Relaxed structures: Pnma LaFeO3(100) on Fm-3m CeO2(110)

1 cell of LaFeO3(100) on 2 of CeO2(110), with [001] along [001]; the film is strained by −1.9% and −2.0% in the plane and +1.7% along its normal. The learned potential PET-MAD placed the film on the substrate, for up to three pairs of terminations. DFT then relaxed up to 6 Å on each side of the interface, with the rest of the substrate held and the rest of the film rigid, and the same atoms of each slab alone.

The interface (20 Ce, 14 Fe, 14 La and 82 O atoms), relaxed in r2SCAN+rVV10:
130
Lattice="0 5.4222 0 -7.6681 0 0 0 0 51.2" pbc="T T F"
O -3.834 1.415 6.603
O 0 1.415 6.603
O -3.843 3.987 6.607
O -0.008 3.987 6.607
Ce -5.75 2.706 6.732
Ce -1.916 2.706 6.732
Ce -3.833 5.419 8.367
Ce 0.001 5.419 8.367
O -5.748 1.36 8.478
O -1.915 1.36 8.478
O -5.751 4.057 8.479
O -1.917 4.057 8.479
O -3.833 1.354 10.395
O 0.001 1.354 10.395
Ce -5.751 2.711 10.439
Ce -1.917 2.711 10.439
O -3.835 4.06 10.394
O -0.001 4.06 10.394
Ce -3.834 0 12.303
Ce 0 0 12.303
O -5.751 1.355 12.303
O -1.917 1.355 12.303
O -5.751 4.067 12.303
O -1.917 4.067 12.303
O -3.834 1.355 14.22
O 0 1.355 14.22
Ce -5.751 2.711 14.22
Ce -1.917 2.711 14.22
O -3.834 4.067 14.22
O 0 4.067 14.22
Ce -3.834 0 16.137
Ce 0 0 16.137
O -5.751 1.355 16.137
O -1.917 1.355 16.137
O -5.751 4.067 16.137
O -1.917 4.067 16.137
O -3.834 1.355 18.054
O 0 1.355 18.054
Ce -5.751 2.711 18.054
Ce -1.917 2.711 18.054
O -3.834 4.067 18.054
O 0 4.067 18.054
Ce -7.659 0.006 19.948
Ce -3.843 0.006 19.948
O -5.751 1.362 19.961
O -1.917 1.36 19.967
O -5.751 4.07 19.967
O -1.916 4.078 19.982
O -7.638 1.371 21.86
O -3.865 1.371 21.861
Ce -1.917 2.722 21.926
O -7.628 4.077 21.901
O -3.872 4.077 21.898
Ce -5.75 2.707 21.954
O -1.917 1.284 23.612
Ce -3.778 0.025 23.689
Ce -0.059 0.027 23.688
O -5.753 1.262 23.776
O -1.917 4.087 23.82
O -5.745 3.97 24.074
O -3.716 1.105 25.748
O -0.119 1.107 25.748
La -5.75 2.358 25.975
O -1.916 4.628 26.803
La -1.918 2.265 26.858
Fe -3.812 5.065 27.019
Fe -0.022 5.066 27.018
O -5.752 5.281 26.97
O -7.381 3.309 27.796
O -4.119 3.308 27.794
O -3.586 0.66 28.559
O -0.25 0.66 28.559
O -1.914 2.675 29.445
Fe -7.647 2.34 29.533
Fe -3.852 2.34 29.539
La -5.753 5.018 29.462
O -5.75 1.976 29.784
La -1.919 5.056 29.919
O -7.421 3.857 30.814
O -4.086 3.868 30.804
O -0.255 1.149 31.236
O -3.558 1.171 31.233
La -5.756 2.383 32.264
O -1.933 4.701 32.368
Fe -7.667 5.053 32.453
Fe -3.832 5.051 32.453
O -5.732 5.398 32.535
La -1.909 2.297 32.639
O -7.409 3.53 33.665
O -4.104 3.507 33.669
O -3.575 0.82 34.056
O -0.272 0.796 34.053
La -5.743 5.007 35.084
O -1.899 2.687 35.187
Fe -7.666 2.341 35.27
Fe -3.833 2.341 35.271
O -5.767 1.989 35.352
La -1.922 5.097 35.458
O -7.39 3.882 36.49
O -4.09 3.86 36.486
O -0.255 1.149 36.873
O -3.558 1.171 36.87
La -5.756 2.383 37.901
O -1.933 4.701 38.005
Fe -7.667 5.053 38.09
Fe -3.832 5.051 38.09
O -5.732 5.398 38.172
La -1.909 2.297 38.276
O -7.409 3.53 39.302
O -4.104 3.507 39.305
O -0.275 0.827 39.648
O -3.546 0.817 39.659
La -5.746 5.021 40.673
O -5.752 1.992 40.908
Fe -7.651 2.324 40.891
Fe -3.849 2.321 40.886
O -1.915 2.648 40.908
La -1.914 5.133 41.094
O -7.421 3.894 42
O -4.07 3.892 42
O -3.633 1.122 42.509
O -0.199 1.122 42.506
La -5.75 2.371 43.558
Fe -7.596 4.893 43.618
Fe -3.902 4.893 43.618
O -1.914 4.951 43.695
La -1.916 2.43 43.812
O -5.75 5.421 43.853
O -7.595 3.303 44.651
O -3.906 3.306 44.654

The strained slab of Pnma LaFeO3(100) alone (14 Fe, 14 La and 42 O atoms), relaxed in r2SCAN+rVV10:
70
Lattice="0 5.4222 0 -7.6681 0 0 0 0 32" pbc="T T F"
O -3.762 1.427 6.599
O -0.07 1.429 6.6
O -1.916 4.704 7.328
La -5.749 2.303 7.406
O -5.752 5.144 7.521
Fe -3.761 5.217 7.573
Fe -0.072 5.218 7.572
La -1.917 2.35 7.701
O -7.463 3.541 8.734
O -4.036 3.542 8.732
O -3.572 0.766 9.221
O -0.263 0.765 9.221
La -5.753 4.977 10.128
O -1.914 2.703 10.334
O -5.75 1.981 10.355
Fe -3.826 2.361 10.355
Fe -0.006 2.359 10.351
La -1.919 5.081 10.596
O -7.368 3.865 11.592
O -4.138 3.876 11.581
O -3.557 1.18 11.961
O -0.255 1.158 11.964
La -5.755 2.392 12.992
O -1.932 4.71 13.096
Fe -7.666 5.061 13.181
Fe -3.831 5.06 13.181
O -5.732 5.407 13.263
La -1.908 2.306 13.367
O -7.408 3.539 14.393
O -4.103 3.516 14.396
O -3.575 0.829 14.784
O -0.271 0.805 14.781
La -5.742 5.016 15.812
O -1.898 2.696 15.915
Fe -7.665 2.35 15.998
Fe -3.832 2.349 15.999
O -5.766 1.998 16.08
La -1.922 5.105 16.186
O -7.389 3.891 17.218
O -4.09 3.868 17.214
O -3.557 1.18 17.598
O -0.255 1.158 17.601
La -5.755 2.392 18.629
O -1.932 4.71 18.733
Fe -7.666 5.061 18.818
Fe -3.831 5.06 18.818
O -5.732 5.407 18.9
La -1.908 2.306 19.004
O -7.408 3.539 20.03
O -4.103 3.516 20.033
O -3.545 0.826 20.386
O -0.274 0.836 20.376
La -5.745 5.03 21.401
O -5.751 2.001 21.636
Fe -7.65 2.333 21.619
Fe -3.849 2.33 21.614
O -1.914 2.657 21.636
La -1.913 5.142 21.822
O -7.42 3.903 22.728
O -4.069 3.9 22.728
O -3.632 1.13 23.237
O -0.198 1.131 23.234
La -5.749 2.38 24.286
Fe -7.595 4.901 24.346
Fe -3.901 4.902 24.346
O -1.913 4.96 24.423
La -1.916 2.439 24.54
O -5.75 0.007 24.581
O -7.594 3.312 25.379
O -3.906 3.315 25.382

The interface (20 Ce, 14 Fe, 14 La and 82 O atoms), relaxed in r2SCAN+rVV10:
130
Lattice="0 5.4222 0 -7.6681 0 0 0 0 51.2" pbc="T T F"
O -3.834 1.415 6.661
O 0 1.415 6.661
O -3.843 3.987 6.665
O -0.008 3.987 6.665
Ce -5.75 2.706 6.789
Ce -1.916 2.706 6.789
Ce -3.833 5.419 8.425
Ce 0.001 5.419 8.425
O -5.748 1.36 8.536
O -1.915 1.36 8.536
O -5.751 4.057 8.536
O -1.917 4.057 8.536
O -3.833 1.354 10.452
O 0.001 1.354 10.452
Ce -5.751 2.711 10.496
Ce -1.917 2.711 10.496
O -3.835 4.06 10.451
O -0.001 4.06 10.451
Ce -3.834 0 12.36
Ce 0 0 12.36
O -5.751 1.355 12.36
O -1.917 1.355 12.36
O -5.751 4.067 12.36
O -1.917 4.067 12.36
O -3.834 1.355 14.277
O 0 1.355 14.277
Ce -5.751 2.711 14.277
Ce -1.917 2.711 14.277
O -3.834 4.067 14.277
O 0 4.067 14.277
Ce -3.834 0 16.194
Ce 0 0 16.194
O -5.751 1.355 16.194
O -1.917 1.355 16.194
O -5.751 4.067 16.194
O -1.917 4.067 16.194
O -3.834 1.355 18.111
O 0 1.355 18.111
Ce -5.751 2.711 18.111
Ce -1.917 2.711 18.111
O -3.834 4.067 18.111
O 0 4.067 18.111
Ce -0.005 0.006 20.008
O -5.724 1.361 20.002
O -1.886 4.063 19.99
Ce -3.835 5.412 20.008
O -1.952 1.355 20.07
O -5.787 4.067 20.063
O -3.756 4.084 21.847
O -7.602 1.326 21.883
O -3.913 1.382 22.027
Ce -5.776 2.729 21.985
Ce -1.942 2.698 21.996
O -0.084 4.033 21.999
O -5.599 4.158 23.663
Ce -3.868 0.06 23.784
O -1.771 1.322 23.802
Ce -7.645 5.351 23.774
O -2.193 4.032 24.051
O -6.04 1.369 24.155
O -7.437 3.826 25.498
O -3.742 1.384 25.676
La -1.717 2.637 26.008
La -5.564 2.543 26.488
O -1.507 0.26 26.702
O -5.363 4.93 26.734
Fe -7.326 5.123 26.931
Fe -3.49 5.361 26.957
O -3.19 3.603 27.682
O -0.032 3.823 28.143
O -6.984 1.149 28.153
O -3.667 0.898 28.511
Fe -3.487 2.587 29.444
O -5.382 2.949 29.425
Fe -7.306 2.568 29.511
La -1.563 5.276 29.454
O -1.569 2.205 29.706
La -5.437 5.313 29.756
O -3.236 4.115 30.703
O -7.584 4.094 30.801
O -7.059 1.406 31.134
O -3.756 1.383 31.137
La -1.589 2.618 32.166
O -5.434 4.936 32.27
O -1.566 0.211 32.436
Fe -7.333 5.286 32.354
Fe -3.5 5.287 32.354
La -5.41 2.532 32.541
O -7.605 3.742 33.57
O -3.242 3.764 33.566
O -3.773 1.031 33.954
O -7.077 1.055 33.957
La -1.576 5.241 34.986
O -5.4 2.922 35.088
Fe -7.334 2.575 35.172
Fe -3.499 2.576 35.171
O -1.6 2.224 35.253
La -5.423 5.331 35.359
O -7.591 4.094 36.387
O -3.223 4.117 36.392
O -7.059 1.406 36.771
O -3.756 1.383 36.774
La -1.589 2.618 37.802
O -5.434 4.936 37.907
Fe -7.333 5.286 37.991
Fe -3.5 5.287 37.991
O -1.566 0.211 38.073
La -5.41 2.532 38.177
O -7.605 3.742 39.207
O -3.242 3.764 39.203
O -7.051 1.086 39.45
O -3.764 1.041 39.572
La -1.529 5.244 40.677
O -1.624 2.227 40.836
Fe -7.376 2.552 40.757
Fe -3.497 2.563 40.76
O -5.427 2.853 40.767
La -5.431 5.305 40.894
O -3.335 4.13 41.869
O -7.171 1.117 41.99
O -7.544 3.88 42.214
O -3.732 1.332 42.492
La -1.647 2.589 43.499
Fe -3.515 5.088 43.516
O -1.607 0.015 43.638
Fe -7.387 0.162 43.583
La -5.512 2.648 43.566
O -5.543 5.099 43.647
O -3.495 3.518 44.541
O -7.359 1.776 44.605

The strained slab of Pnma LaFeO3(100) alone (14 Fe, 14 La and 42 O atoms), relaxed in r2SCAN+rVV10:
70
Lattice="0 5.4222 0 -7.6681 0 0 0 0 32" pbc="T T F"
O -7.324 3.341 6.541
O -3.511 1.661 6.609
O -1.501 0.011 7.504
Fe -7.292 4.994 7.511
O -5.378 5.088 7.452
Fe -3.503 0.029 7.574
La -1.504 2.481 7.578
La -5.36 2.559 7.649
O -3.266 3.755 8.685
O -7.112 1.234 8.898
O -7.495 4.001 9.108
O -3.704 0.968 9.251
La -1.597 5.229 10.221
O -5.394 2.908 10.315
O -1.577 2.216 10.375
Fe -7.305 2.561 10.384
Fe -3.51 2.565 10.373
La -5.478 5.299 10.49
O -3.225 4.086 11.576
O -7.651 4.048 11.674
O -7.068 1.382 11.96
O -3.766 1.36 11.964
La -1.598 2.594 12.992
O -5.443 4.912 13.096
Fe -7.342 5.262 13.181
Fe -3.509 5.263 13.181
O -1.575 0.187 13.263
La -5.42 2.508 13.367
O -7.614 3.718 14.396
O -3.251 3.741 14.393
O -7.086 1.031 14.784
O -3.783 1.007 14.78
La -1.585 5.218 15.812
O -5.409 2.898 15.915
Fe -7.344 2.551 15.998
Fe -3.508 2.552 15.997
O -1.609 2.2 16.08
La -5.433 5.308 16.186
O -7.601 4.071 17.214
O -3.232 4.093 17.218
O -7.068 1.382 17.597
O -3.766 1.36 17.601
La -1.598 2.594 18.629
O -5.443 4.912 18.733
Fe -7.342 5.262 18.818
Fe -3.509 5.263 18.817
O -1.575 0.187 18.899
La -5.42 2.508 19.004
O -7.614 3.718 20.033
O -3.251 3.741 20.029
O -7.06 1.062 20.276
O -3.774 1.017 20.399
La -1.538 5.221 21.503
Fe -7.385 2.528 21.583
Fe -3.506 2.539 21.587
O -5.436 2.83 21.593
O -1.633 2.203 21.662
La -5.441 5.281 21.721
O -3.344 4.106 22.695
O -7.18 1.093 22.817
O -7.553 3.856 23.041
O -3.741 1.308 23.319
La -1.657 2.565 24.325
Fe -3.524 5.065 24.343
Fe -7.397 0.138 24.41
La -5.521 2.624 24.393
O -5.552 5.075 24.474
O -1.616 5.413 24.465
O -7.369 1.752 25.431
O -3.504 3.495 25.368
